Relaxed point defects in Pd7B3 (P63mc)

Each is one defect in a periodic cell, named by the atoms that it adds and removes. Nearby atoms may have rearranged, and its site needn't be the most stable one. Unless it was free, the lattice is the bulk crystal's, which may come from another functional.

One interstitial Br atom (B24BrPd56), relaxed in r2SCAN with the lattice free:
81
Lattice="-3.7718 6.6172 4.9497 3.8554 -6.6031 4.9945 11.6612 6.7369 0.1011" pbc="T T T"
Pd 10.423 5.853 0.902
B 3.97 4.046 1.307
B 5.469 1.086 1.378
B 2.204 1.277 1.361
B 9.55 7.934 1.557
Pd 3.941 2.199 2.446
Pd 3.891 -0.641 2.635
Pd -1.214 3.576 2.648
Pd 1.512 3.589 2.599
Pd 6.339 3.838 2.555
Pd 8.211 6.222 2.595
Pd 2.484 -3.067 2.707
Pd 9.224 3.687 2.674
Pd 8.069 9.024 2.737
Pd 3.884 4.993 3.217
Pd 6.253 0.733 3.294
Pd 1.56 0.793 3.311
Pd 9.319 0.901 3.354
B 7.699 2.431 3.39
Pd 11.743 5.054 3.41
Pd 10.464 7.581 3.435
B 3.933 -4.147 3.848
B 1.749 5.372 3.762
B 2.233 -1.278 3.861
B 5.495 -1.282 3.947
B 0.176 2.48 3.885
B -1.472 5.377 3.898
B 9.627 5.439 3.943
B 5.773 5.182 4.124
Pd 5.385 7.421 4.083
B 3.712 9.029 4.209
Pd 7.732 4.64 4.781
Pd 3.895 -2.238 5
Pd 12 0.675 5.04
Pd 0.155 4.4 4.966
Pd 1.612 9.395 5.049
Pd 4.039 11.01 5.004
Pd 6.391 -3.572 5.116
Pd 4.038 0.599 5.102
Pd 2.486 2.892 5.092
Pd 5.195 3.195 5.062
Pd 0.048 7.169 5.082
Pd 10.204 3.375 5.225
Pd 8.028 7.327 5.162
Pd 9.359 9.764 5.249
Pd 13.027 3.171 5.327
Pd 6.56 9.701 5.274
Pd 9.133 -1.098 5.5
Pd 7.6 1.858 5.473
Pd 2.545 5.782 5.69
Pd 3.907 -4.978 5.791
Pd 1.544 -0.795 5.79
Pd 6.37 -0.777 5.81
Pd 0.121 1.644 5.834
Pd -2.245 5.793 5.846
Pd 10.383 5.997 5.869
Pd 5.398 5.751 6.149
Pd 3.961 8.305 6.159
B 2.346 1.163 6.34
B 5.668 1.328 6.306
B 6.263 7.829 6.264
B 8.338 3.675 6.415
B 3.737 4.051 6.355
B 7.965 10.807 6.447
B 9.626 7.999 6.45
Br 9.903 0.996 6.637
B 11.682 4.27 6.588
Pd 4.02 2.195 7.42
Pd 7.938 8.864 7.542
Pd 3.956 -0.601 7.582
Pd 6.644 3.475 7.597
Pd 1.521 3.625 7.576
Pd 7.843 5.979 7.574
Pd 9.666 3.98 7.882
Pd 6.429 0.799 8.24
Pd 1.606 0.888 8.293
Pd 3.882 4.905 8.256
Pd 10.417 7.519 8.344
Pd 12.014 5.206 8.457
B 6.02 5.382 8.454
B 9.366 5.713 9.101
